Relaxed point defects in MgP2 (Pna21)

Each is one defect in a periodic cell, named by the atoms that it adds and removes. Nearby atoms may have rearranged, and its site needn't be the most stable one. Unless it was free, the lattice is the bulk crystal's, which may come from another functional.

Mo in place of one P atom (Mg16MoP31, charge +1), loosely relaxed in r2SCAN:
48
Lattice="0 10.7454 0 -9.8448 5.3727 0 0 5.3727 10.4855" pbc="T T T"
Mg -8.293 5.949 0.012
Mg -3.419 7.488 0.014
Mo -9.16 8.697 0.056
Mg -8.434 11.498 0.076
P -4.867 4.149 0.76
P -4.883 9.462 0.78
P -9.774 14.763 0.76
P -3.585 5.571 1.757
P -3.758 11.022 1.776
P -8.619 13.287 1.849
P -8.757 7.878 2.07
Mg -1.105 4.66 2.187
Mg -1.497 10.194 2.61
Mg -6.255 8.522 2.684
Mg -6.325 13.989 2.661
P -0.077 6.858 3.276
P -4.803 6.515 3.365
P -4.983 11.929 3.385
P -0.075 12.189 3.565
P -1.244 3.068 4.367
P -1.235 8.332 4.386
P -6.126 10.417 4.435
P -6.036 15.836 4.435
Mg -8.418 11.295 5.144
Mg -3.478 12.89 5.231
Mg -3.455 7.474 5.317
Mg -8.277 16.674 5.326
P -9.804 14.679 5.922
P -0.03 3.991 5.98
P -4.88 9.498 6.023
P -4.858 14.878 6.04
P -8.658 13.171 6.948
P -3.723 11.025 7.019
P -8.69 18.614 7.002
P -3.797 16.393 7.168
Mg -1.428 10.318 7.786
Mg -1.451 4.902 7.932
Mg -6.434 8.649 7.869
Mg -6.386 13.914 7.874
P -4.917 11.97 8.62
P -0.048 12.312 8.605
P -5.222 17.246 8.619
P -9.801 12.36 8.661
P -1.388 8.396 9.585
P -6.081 10.48 9.662
P -1.178 13.804 9.7
P -6.268 15.705 9.776
Mg -3.688 7.46 10.421

Mo in place of one P atom (Mg16MoP31, charge -1, atomic moments summing to 1.6 μB), loosely relaxed in r2SCAN:
48
Lattice="0 10.7454 0 -9.8448 5.3727 0 0 5.3727 10.4855" pbc="T T T"
Mg -8.399 11.468 0.027
Mg -3.482 7.575 0.062
Mg -3.227 1.911 0.177
P -9.821 15.031 0.742
P -4.621 4.045 0.813
P -5.166 9.375 0.808
P -9.58 9.405 0.873
Mo -0.078 1.537 0.978
P -8.675 13.426 1.752
P -3.689 5.697 1.867
P -3.87 10.778 1.875
Mg -7.173 8.226 2.376
Mg -1.355 4.908 2.635
Mg -6.338 13.975 2.589
Mg -1.433 10.358 2.798
P -5.131 6.602 3.304
P -0.032 7.03 3.336
P -5.109 11.85 3.359
P -9.597 17.701 3.385
P -6.3 10.334 4.347
P -1.153 3.008 4.385
P -6.137 15.779 4.434
P -1.183 8.437 4.523
Mg -3.544 7.545 5.126
Mg -3.472 12.877 5.124
Mg -8.434 11.346 5.228
Mg -8.381 16.663 5.316
P -4.978 9.482 5.925
P -9.822 9.312 5.996
P -4.823 14.893 5.992
P -9.754 14.674 6.122
P -3.708 10.969 6.881
P -3.683 5.7 6.987
P -8.576 13.126 7.104
P -8.709 18.545 7.111
Mg -1.44 4.908 7.841
Mg -6.325 8.462 7.831
Mg -1.464 10.252 7.917
Mg -6.289 13.944 7.884
P -4.802 11.886 8.58
P -9.794 12.16 8.716
P -0.167 12.352 8.708
P -4.83 17.314 8.699
P -5.78 10.25 9.601
P -6.156 15.865 9.634
P -1.259 13.943 9.723
P -1.015 8.419 9.782
Mg -7.873 11.177 10.35

Mo in place of one P atom (Mg16MoP31, charge -3), loosely relaxed in r2SCAN:
48
Lattice="0 10.7454 0 -9.8448 5.3727 0 0 5.3727 10.4855" pbc="T T T"
Mg -8.575 5.982 0.011
Mg -3.574 7.582 0.099
Mg -8.54 10.984 0.25
Mg -3.208 2.335 0.38
P -7.741 8.442 0.383
P -9.83 14.562 0.742
P -4.948 4.212 0.882
P -4.852 9.614 0.928
Mo -0.047 3.072 1.178
P -3.885 5.773 1.937
P -8.681 13.092 1.866
P -3.69 11.099 1.951
Mg -1.457 5.121 2.158
Mg -6.557 8.58 2.626
Mg -1.344 10.303 2.615
Mg -6.423 13.964 2.752
P -9.419 6.724 2.947
P -1.48 2.566 3.009
P -0.152 6.864 3.43
P -5.116 6.647 3.543
P -4.955 12.011 3.565
P -1.276 8.422 4.427
P -6.203 10.481 4.486
P -6.18 15.819 4.597
Mg -3.121 13.12 5.196
Mg -8.483 16.809 5.24
Mg -3.515 7.558 5.342
Mg -8.674 11.027 5.318
P -0.229 3.534 5.954
P -9.84 14.685 5.979
P -4.94 9.572 6.096
P -4.873 14.906 6.178
P -8.675 13.096 6.967
P -3.769 11.112 7.083
P -3.694 5.712 7.159
P -8.669 18.453 7.182
Mg -1.461 15.389 7.82
Mg -1.515 10.167 7.887
Mg -6.366 8.554 8.009
Mg -6.537 14.033 8.194
P -0.137 6.705 8.41
P -5.035 11.991 8.71
P -0.01 12.056 8.734
P -4.76 17.484 8.844
P -1.11 8.312 9.589
P -1.23 13.559 9.718
P -6.192 10.465 9.75
P -6.046 16.031 9.806

Mo in place of one P atom (Mg16MoP31, charge -2, atomic moments summing to 0.7 μB), loosely relaxed in r2SCAN:
48
Lattice="0 10.7454 0 -9.8448 5.3727 0 0 5.3727 10.4855" pbc="T T T"
Mg -3.498 7.544 0.072
Mg -8.487 10.967 0.152
Mg -3.453 2.252 0.309
Mg -8.448 5.984 0.29
P -7.842 8.547 0.66
P -9.759 14.485 0.759
Mo -0.261 2.859 0.851
P -5.016 4.22 0.873
P -4.767 9.594 0.876
P -3.845 5.72 1.894
P -8.634 12.986 1.872
P -3.672 11.082 1.964
Mg -1.412 5.054 2.119
Mg -1.387 10.103 2.607
Mg -6.355 8.667 2.66
Mg -6.413 13.94 2.778
P -1.432 2.575 2.9
P -9.575 17.324 2.92
P -0.097 6.756 3.442
P -5.016 6.643 3.523
P -4.918 12.018 3.576
P -1.213 8.303 4.47
P -6.188 10.512 4.522
P -6.118 15.85 4.578
Mg -3.068 13.212 5.183
Mg -8.445 16.781 5.166
Mg -3.483 7.555 5.374
Mg -8.665 11.043 5.419
P -0.339 3.659 6.02
P -9.751 14.601 5.983
P -4.897 9.601 6.098
P -4.836 14.927 6.166
P -3.782 11.196 7.033
P -8.694 18.511 7.041
P -3.679 5.729 7.186
P -8.743 13.063 7.189
Mg -1.499 10.358 7.656
Mg -6.398 8.588 7.952
Mg -1.439 15.488 8.001
Mg -6.484 14.028 8.126
P -5.013 12.014 8.713
P -9.774 17.443 8.653
P -0.256 6.909 8.845
P -4.855 17.459 8.796
P -1.547 8.573 9.422
P -6.214 10.496 9.712
P -1.148 13.513 9.716
P -6.044 15.963 9.809

Mo in place of one P atom (Mg16MoP31, atomic moments summing to 2.4 μB), loosely relaxed in r2SCAN:
48
Lattice="0 10.7454 0 -9.8448 5.3727 0 0 5.3727 10.4855" pbc="T T T"
Mg -8.342 5.888 0.032
Mg -3.453 7.486 0.024
Mg -8.454 11.552 0.194
P -0.024 9.357 0.725
P -4.872 4.179 0.766
P -4.885 9.482 0.83
P -3.564 5.58 1.769
P -3.773 11.045 1.835
P -8.524 7.668 1.881
P -8.653 13.367 1.897
Mg -1.022 4.693 2.109
Mg -1.499 10.212 2.637
Mg -6.284 8.504 2.726
Mg -6.339 14.054 2.669
P -0.061 6.864 3.305
P -4.759 6.541 3.394
P -5.018 11.968 3.415
P -0.032 12.205 3.381
P -1.209 3.062 4.262
P -1.223 8.33 4.425
P -6.041 15.894 4.439
P -6.136 10.438 4.464
Mg -8.429 11.295 5.208
Mg -3.448 12.962 5.197
Mg -8.352 16.681 5.212
Mg -3.439 7.484 5.358
P -0.045 3.94 5.942
P -4.851 9.541 6.037
P -9.79 14.663 5.954
P -4.896 14.905 6.053
P -3.718 11.099 7.018
P -8.686 13.146 7.039
P -8.679 18.572 6.968
P -3.804 16.391 7.196
Mg -1.457 10.263 7.807
Mg -6.419 8.617 7.854
Mg -6.413 13.957 7.9
Mg -1.47 15.557 7.896
P -4.957 11.992 8.627
P -9.836 17.589 8.6
P -0.072 6.886 8.668
P -5.186 17.259 8.688
P -1.422 8.39 9.573
P -6.104 10.474 9.645
P -1.191 13.684 9.657
P -6.282 15.729 9.831
Mo -9.083 14.188 10.389
Mg -3.63 7.482 10.484

Mo in place of one P atom (Mg16MoP31, charge +2, atomic moments summing to 2.4 μB), loosely relaxed in r2SCAN:
48
Lattice="0 10.7454 0 -9.8448 5.3727 0 0 5.3727 10.4855" pbc="T T T"
Mg -3.434 7.492 0.008
Mg -8.268 11.647 0.032
Mg -8.278 5.933 0.199
P -4.893 4.114 0.749
P -9.789 14.709 0.775
P -4.872 9.412 0.872
P -3.682 5.604 1.742
P -8.564 8.167 1.661
P -3.769 11.011 1.794
P -8.631 13.262 1.896
Mg -1.45 10.302 2.601
Mg -1.479 4.883 2.739
Mg -6.308 8.51 2.744
Mg -6.313 13.959 2.683
P -9.773 7.021 3.151
P -4.836 6.521 3.398
P -0.05 6.898 3.41
P -4.983 11.912 3.414
P -1.19 2.969 4.358
P -1.232 8.411 4.431
P -6.054 15.819 4.437
P -6.139 10.42 4.478
Mg -8.337 16.763 5.126
Mg -3.439 12.835 5.226
Mg -8.39 11.294 5.258
Mg -3.469 7.496 5.35
P -9.813 14.774 5.941
P -0.017 3.924 5.975
P -4.823 14.871 5.992
P -4.894 9.488 6.051
P -3.732 11.01 7.039
P -8.676 18.543 6.996
P -8.738 13.254 7.075
P -3.86 16.383 7.211
Mg -1.477 10.263 7.815
Mg -6.274 13.83 7.766
Mg -6.446 8.599 7.877
Mg -1.565 15.448 7.88
P -0.148 6.89 8.612
P -4.925 11.924 8.643
P -0.032 12.23 8.625
P -5.279 17.176 8.724
P -1.296 8.433 9.583
P -6.125 10.449 9.672
P -1.164 13.723 9.714
Mo -8.675 14.02 9.74
P -6.296 15.538 9.824
Mg -3.578 7.452 10.463
